Relaxed surfaces of La4Ti3O12 (R-3)

Miller indices refer to the conventional cell with roughly a = 5.6 Å, c = 26.2 Å. A slab's termination, or an adsorbate's site, needn't be the most stable one. Unless it was free, the lattice is the bulk crystal's, which may come from another functional.

A (10-17) slab (16 La, 48 O and 12 Ti atoms), relaxed in r2SCAN:
76
Lattice="5.5625 0 0 -2.7812 14.2366 0 0 0 27.3853" pbc="T T F"
O -1.496 12.563 7.822
O 4.128 5.573 8.155
O 4.326 2.01 8.328
O 1.152 5.908 8.329
O -0.511 10.042 8.715
Ti -0.363 11.912 9.013
La 2.702 13.99 9.124
Ti 2.73 5.765 9.197
La 2.734 10.038 9.221
O 1.49 11.97 9.243
La -0.06 3.91 9.275
Ti 2.901 1.852 9.42
La -0.132 7.543 9.36
O 3.035 7.696 9.451
O 0.066 14.227 9.469
O 2.424 3.802 9.555
O 0.939 1.716 10.24
O -1.471 12.219 10.476
O 4.242 5.64 10.788
O 1.157 9.174 10.922
O 3.813 2.012 10.969
O 1.405 6.032 11.013
O -1.667 9.659 11.378
O 2.371 14.046 11.689
Ti -0.017 1.625 12.035
O 0.258 3.752 12.019
La -0.048 13.876 11.984
La 2.704 3.709 12.208
Ti -0.039 5.682 12.213
La 2.748 7.631 12.238
Ti -0.014 9.621 12.265
O -0.343 7.599 12.534
O 0.414 11.467 12.507
La 2.832 11.567 12.557
O 1.564 1.547 12.985
O 4.02 5.284 13.442
O 4.346 2.054 13.472
O 1.548 9.349 13.642
O 1.233 5.76 13.743
O -1.239 9.825 13.943
O -1.564 13.056 13.914
O 1.217 13.563 14.4
La -0.051 3.543 14.829
O 2.368 3.642 14.878
O 3.124 7.51 14.852
Ti 2.795 5.488 15.12
La 0.033 7.478 15.147
Ti 2.82 9.427 15.172
La 0.077 11.401 15.177
Ti 2.798 13.485 15.35
La 2.829 1.234 15.401
O 2.523 11.357 15.367
O 0.41 1.063 15.696
O 4.448 5.45 16.007
O 1.377 9.078 16.373
O -1.032 13.098 16.416
O 1.625 5.935 16.464
O -1.461 9.469 16.597
O 4.252 2.891 16.91
O 1.843 13.394 17.146
O 0.357 11.308 17.831
O 2.715 0.882 17.916
O -0.253 7.414 17.934
La 2.914 7.567 18.025
Ti -0.12 13.257 17.965
O 1.291 3.139 18.142
La 2.841 11.199 18.111
La 0.047 5.071 18.164
Ti 0.052 9.344 18.188
La 0.079 1.12 18.262
Ti 3.145 3.197 18.372
O 3.292 5.067 18.67
O 1.629 9.201 19.056
O -1.545 13.099 19.057
O -1.347 9.537 19.23
O 4.277 2.546 19.563

A (11-26) slab (20 La, 60 O and 15 Ti atoms), relaxed in r2SCAN:
95
Lattice="9.6345 0 0 3.2115 10.3575 0 0 0 29.0944" pbc="T T F"
O 7.589 0.185 7.808
Ti 9.59 9.806 8.809
O 9.463 7.97 8.94
O 3.54 8.381 9.331
O 4.811 0.334 9.397
La 9.513 0.546 9.355
O 8.587 2.859 9.508
La 8.078 5.978 9.463
O 4.149 3.03 9.776
Ti 3.282 1.483 10.009
O 1.576 2.245 10
O 10.291 5.057 10.231
O 6.497 7.708 10.162
O 6.365 4.931 10.324
O 10.607 9.973 10.347
La 6.471 2.648 10.545
La 11.316 7.464 10.489
O 5.296 10.135 10.476
Ti 4.826 8.282 10.634
Ti 9.698 3.46 10.941
O 4.134 6.617 11.457
La 3.214 4.391 11.596
La 7.879 9.242 11.617
O 9.099 1.323 11.693
O 8.519 6.762 11.727
O 3.736 1.377 11.784
O 3.06 9.05 11.871
O 8.175 3.856 11.976
Ti 11.199 10.275 12.329
O 6.469 1.054 12.538
O 1.309 3.353 12.468
La 6.335 5.857 12.496
O 5.271 3.461 12.582
O 11.254 6.298 12.592
O 5.81 8.452 12.71
O 10.031 8.705 12.685
La 1.564 0.923 12.829
Ti 9.611 6.756 13.279
Ti 4.802 1.907 13.522
La 3.273 7.769 13.859
O 7.523 10.257 13.908
O 3.765 5.286 14.062
O 11.777 10.237 14.1
La 7.965 2.967 14.158
O 9.223 5.196 14.232
O 3.184 2.326 14.3
O 7.989 7.63 14.25
Ti 6.423 8.766 14.547
O 6.451 4.849 14.794
O 4.857 9.902 14.844
O 10.046 1.978 14.862
La 1.67 4.207 14.937
O 5.87 1.888 15.033
O 10.704 7.294 14.995
O 5.323 7.275 15.187
La 9.573 9.763 15.235
Ti 4.833 5.267 15.573
Ti 9.658 0.418 15.816
La 8.07 6.252 16.266
O 2.815 8.827 16.409
O 7.036 9.08 16.384
O 8.015 0.876 16.502
O 4.364 3.713 16.513
La 3.3 1.317 16.599
O 8.325 3.821 16.626
O 3.166 6.12 16.556
Ti 11.281 7.257 16.765
O 1.459 3.318 17.119
O 9.786 8.482 17.223
O 5.899 5.797 17.311
O 1.115 0.413 17.368
O 10.17 5.851 17.401
La 6.421 2.783 17.499
La 4.967 8.289 17.478
O 5.501 0.557 17.638
Ti 9.571 3.714 18.153
La 3.164 4.527 18.549
Ti 8.02 9.25 18.46
O 7.55 7.397 18.618
La 11.164 10.068 18.605
O 11.874 7.559 18.747
O 3.269 2.244 18.771
O 8.978 2.117 18.863
O 6.349 9.824 18.932
O 8.059 4.93 19.094
Ti 6.353 5.692 19.085
O 5.485 4.145 19.318
La 1.556 1.196 19.631
O 10.682 4.316 19.586
La 9.756 6.628 19.739
O 4.823 6.84 19.697
O 9.305 9.151 19.763
O 3.383 9.562 20.154
Ti 3.256 7.726 20.285
O 11.68 6.99 21.286

A (11-23) slab (16 La, 48 O and 12 Ti atoms), relaxed in r2SCAN with the first 34 atoms held:
76
Lattice="9.3087 0 0 1.6619 9.49 0 0 0 27.8743" pbc="T T F"
O 7.178 4.164 11.775
O 8.109 9.466 11.766
Ti 3.188 2.702 11.887
O 8.983 2.161 12.104
O 9.939 7.539 12.059
La 5.415 8.833 12.249
O 4.596 4.091 12.595
Ti 5.985 5.473 12.612
O 7.373 6.855 12.629
La 6.554 2.113 12.975
O 2.987 8.784 13.12
O 2.031 3.406 13.165
Ti 8.781 8.243 13.337
O 4.791 6.781 13.45
O 3.86 1.48 13.458
La 9.282 4.895 13.677
O 8.054 0.247 13.939
O 2.253 6.098 13.935
La 1.026 1.451 14.197
O 6.447 4.866 14.416
O 7.178 9.055 14.425
Ti 3.188 7.593 14.538
O 8.277 2.94 14.709
O 8.983 7.051 14.754
La 3.753 4.233 14.899
O 4.596 8.981 15.245
Ti 4.323 0.873 15.262
O 5.711 2.255 15.279
La 6.554 7.003 15.625
O 1.325 4.185 15.771
O 2.031 8.297 15.816
Ti 7.119 3.644 15.987
O 3.129 2.182 16.1
O 3.86 6.37 16.108
O 4.26 9.036 8.126
O 4.988 6.1 8.324
La 2.652 1.689 8.719
O 4.934 1.686 8.945
Ti 4.779 7.657 9.157
O 7.938 4.608 9.306
O 9.096 8.854 9.339
O 0.48 2.212 9.54
La 5.688 4.103 9.46
Ti 6.15 0.513 9.866
O 6.354 8.47 9.975
O 7.101 2.04 10.284
O 3.261 3.692 10.361
La 8.21 6.712 10.375
O 3.358 7.832 10.421
Ti 8.785 3.378 10.535
La 9.255 0.115 10.921
O 5.396 6.053 10.927
O 2.626 1.147 11.092
O 9.795 4.86 11.231
La 2.766 5.941 11.588
La 7.541 0.405 16.286
O 0.513 1.486 16.644
O 7.681 5.199 16.782
O 4.911 0.293 16.947
La 10.361 6.231 16.954
Ti 1.523 2.967 17.339
O 7.046 2.653 17.514
O 8.611 8.004 17.453
La 3.759 9.123 17.499
O 3.206 4.306 17.591
O 5.615 7.366 17.899
Ti 4.157 5.833 18.009
O 9.827 4.134 18.334
La 4.619 2.243 18.414
O 2.874 6.982 18.535
O 2.369 1.738 18.568
Ti 7.19 8.179 18.717
O 5.374 4.66 18.929
La 7.656 4.657 19.155
O 5.319 0.246 19.55
O 7.71 6.8 19.748
